Relaxed surfaces of Ba4TiCrS8 (Pmc21)

Miller indices refer to the conventional cell with roughly a = 6.8 Å, b = 12.3 Å, c = 9.1 Å. A slab's termination, or an adsorbate's site, needn't be the most stable one. Unless it was free, the lattice is the bulk crystal's, which may come from another functional.

A (010) slab with H added as an adsorbate (8 Ba, 2 Cr, 1 H, 16 S and 2 Ti atoms, net moment 5 μB), relaxed in r2SCAN with the first 14 atoms held:
29
Lattice="6.8154 0 0 0 9.0871 0 0 0 26.2743" pbc="T T F"
Ba 0 0.433 6.863
S 1.668 3.031 7.117
S 5.148 3.031 7.117
S 0 6.483 7.451
S 3.408 8.955 7.625
Cr 3.408 2.05 7.925
Ba 3.408 5.666 7.907
Ti 0 7.01 9.63
S 0 0.15 10.007
S 3.408 2.727 10.012
Ba 0 3.302 9.958
S 1.753 6.046 10.613
S 5.063 6.046 10.613
Ba 3.408 8.852 10.942
Ba 3.422 4.284 12.892
S 5.002 1.438 13.099
S 1.688 1.459 13.066
Ba 0.055 7.729 13.379
S 6.731 4.61 13.702
S 3.626 7.287 13.929
Ti 6.745 2.38 14.091
Ba 3.202 0.921 15.799
Cr 3.085 6.388 15.939
S 3.307 4.155 16.142
S 6.711 1.851 16.264
S 1.159 7.48 16.314
H 5.557 7.827 16.81
Ba 6.443 4.869 16.853
S 4.442 7.479 17.502

A (010) slab with H added as an adsorbate (8 Ba, 2 Cr, 1 H, 16 S and 2 Ti atoms, net moment 5 μB), relaxed in r2SCAN with the first 14 atoms held:
29
Lattice="6.8154 0 0 0 9.0871 0 0 0 26.2743" pbc="T T F"
Ba 0 0.433 6.863
S 1.668 3.031 7.117
S 5.148 3.031 7.117
S 0 6.483 7.451
S 3.408 8.955 7.625
Cr 3.408 2.05 7.925
Ba 3.408 5.666 7.907
Ti 0 7.01 9.63
S 0 0.15 10.007
S 3.408 2.727 10.012
Ba 0 3.302 9.958
S 1.753 6.046 10.613
S 5.063 6.046 10.613
Ba 3.408 8.852 10.942
Ba 3.42 4.293 12.896
S 1.698 1.468 13.065
S 5.007 1.462 13.074
Ba 0.055 7.745 13.382
S 6.736 4.619 13.695
S 3.643 7.304 13.944
Ti 6.75 2.389 14.083
Ba 3.233 0.921 15.784
Cr 3.062 6.382 15.937
S 6.692 1.849 16.248
S 3.267 4.148 16.196
S 1.147 7.484 16.295
Ba 6.456 4.868 16.83
S 4.484 7.432 17.473
H 3.659 7.186 18.509

A (010) slab (8 Ba, 2 Cr, 16 S and 2 Ti atoms, net moment 4 μB), relaxed in r2SCAN with the first 14 atoms held:
28
Lattice="6.8154 0 0 0 9.0871 0 0 0 26.2743" pbc="T T F"
Ba 0 0.433 6.863
S 1.668 3.031 7.117
S 5.148 3.031 7.117
S 0 6.483 7.451
S 3.408 8.955 7.625
Cr 3.408 2.05 7.925
Ba 3.408 5.666 7.907
Ti 0 7.01 9.63
S 0 0.15 10.007
S 3.408 2.727 10.012
Ba 0 3.302 9.958
S 1.753 6.046 10.613
S 5.063 6.046 10.613
Ba 3.408 8.852 10.942
Ba 3.414 4.309 12.834
S 1.767 1.501 13.167
S 5.077 1.496 13.151
S 0.019 4.69 13.771
S 3.427 7.268 13.767
Ba 0.003 7.838 13.82
Ti 0.009 2.461 14.142
Ba 3.421 1.117 15.869
Cr 3.411 6.588 15.854
S 3.439 4.403 16.148
S 6.812 1.927 16.319
S 1.671 7.56 16.67
S 5.151 7.574 16.661
Ba 6.8 4.967 16.914
